Relaxed structures: P-3m1 MgI2(0001) on Fm-3m RbBr(100)

5 cells of MgI2(0001) on 3 of RbBr(100), with [1-100] along [001]; the film is strained by −1.0% and −4.7% in the plane and +1.8% along its normal. The learned potential PET-MAD placed the film on the substrate, for up to three pairs of terminations. DFT then relaxed up to 6 Å on each side of the interface, with the rest of the substrate held and the rest of the film rigid, and the same atoms of each slab alone.

The interface (18 Br, 30 I, 15 Mg and 18 Rb atoms), relaxed in r2SCAN+rVV10:
81
Lattice="4.8483 4.8483 0 -9.6966 4.8483 0 0 0 51.2" pbc="T T F"
Rb -2.424 2.425 6.655
Rb 2.424 2.425 6.655
Br -4.849 4.847 6.655
Br -0.001 4.847 6.655
Br 4.847 4.847 6.655
Rb -2.424 7.273 6.655
Br -2.429 2.424 10.077
Br 2.419 2.424 10.077
Rb -9.685 4.857 10.069
Rb -4.837 4.857 10.069
Rb 0.011 4.857 10.069
Br -2.429 7.272 10.077
Br 0 0 13.509
Rb -2.424 2.424 13.509
Rb 2.424 2.424 13.509
Br -4.848 4.848 13.509
Br 0 4.848 13.509
Rb -2.424 7.272 13.509
Rb 0 0 16.937
Br -2.424 2.424 16.937
Br 2.424 2.424 16.937
Rb -4.848 4.848 16.937
Rb 0 4.848 16.937
Br -2.424 7.272 16.937
Rb -2.416 2.427 20.358
Br -9.693 4.847 20.378
Br -4.839 4.853 20.38
Br 0.008 4.851 20.384
Rb -7.269 7.272 20.358
Rb -2.414 7.276 20.357
Br -2.4 2.438 23.775
Rb 0.013 4.85 23.78
Rb -9.684 4.852 23.767
Rb -4.832 4.853 23.772
Br -7.275 7.259 23.776
Br -2.405 7.282 23.774
I -0.089 2.571 27.282
I -6.882 4.523 27.284
I -3.004 5.471 27.298
I 0.864 6.448 27.307
I -5.902 8.397 27.304
Mg -1.714 0.95 29
Mg -4.632 3.863 29.007
Mg -0.747 4.822 29.01
Mg -7.54 6.764 28.993
Mg -3.654 7.739 28.996
I -2.373 3.196 30.715
I 1.509 4.168 30.712
I -9.156 5.146 30.713
I -5.283 6.115 30.711
I -1.41 7.083 30.713
I -0.142 2.522 34.285
I -6.929 4.461 34.285
I -3.051 5.431 34.285
I 0.828 6.4 34.285
I -5.96 8.339 34.285
Mg -1.763 0.901 35.991
Mg -4.672 3.81 35.991
Mg -0.794 4.78 35.991
Mg -7.581 6.719 35.991
Mg -3.703 7.689 35.991
I -2.415 3.158 37.694
I 1.463 4.128 37.694
I -9.203 5.098 37.694
I -5.324 6.067 37.694
I -1.446 7.037 37.694
I -0.175 2.486 41.224
I -6.963 4.425 41.224
I -3.084 5.395 41.224
I 0.794 6.364 41.224
I -5.993 8.304 41.224
Mg -4.708 3.772 42.923
Mg -0.829 4.742 42.923
Mg 3.05 5.711 42.923
Mg -7.617 6.681 42.923
Mg -3.738 7.651 42.923
I -2.451 3.119 44.618
I 1.427 4.089 44.618
I -9.239 5.059 44.618
I -5.36 6.028 44.618
I -1.482 6.998 44.618

The strained slab of P-3m1 MgI2(0001) alone (30 I and 15 Mg atoms), relaxed in r2SCAN+rVV10:
45
Lattice="4.8483 4.8483 0 -9.6966 4.8483 0 0 0 30.72" pbc="T T F"
I -0.091 2.572 6.731
I -6.876 4.514 6.732
I -3 5.48 6.732
I 0.882 6.453 6.733
I -5.906 8.389 6.733
Mg -1.711 0.948 8.431
Mg -4.623 3.858 8.433
Mg -0.742 4.828 8.432
Mg -7.532 6.768 8.432
Mg -3.65 7.737 8.431
I -2.367 3.201 10.127
I 1.513 4.175 10.129
I -9.156 5.141 10.129
I -5.275 6.113 10.128
I -1.398 7.08 10.13
I -0.134 2.525 13.656
I -6.921 4.464 13.656
I -3.043 5.434 13.656
I 0.836 6.404 13.656
I -5.952 8.343 13.656
Mg -1.755 0.905 15.362
Mg -4.664 3.813 15.362
Mg -0.786 4.783 15.362
Mg -7.573 6.723 15.362
Mg -3.695 7.692 15.362
I -2.408 3.162 17.066
I 1.471 4.131 17.066
I -9.195 5.101 17.066
I -5.317 6.071 17.066
I -1.438 7.04 17.066
I -0.167 2.489 20.596
I -6.955 4.428 20.596
I -3.076 5.398 20.596
I 0.802 6.368 20.596
I -5.985 8.307 20.596
Mg -4.7 3.776 22.294
Mg -0.821 4.745 22.294
Mg 3.058 5.715 22.294
Mg -7.609 6.685 22.294
Mg -3.73 7.654 22.294
I -2.443 3.123 23.989
I 1.435 4.093 23.989
I -9.231 5.062 23.989
I -5.352 6.032 23.989
I -1.474 7.001 23.989
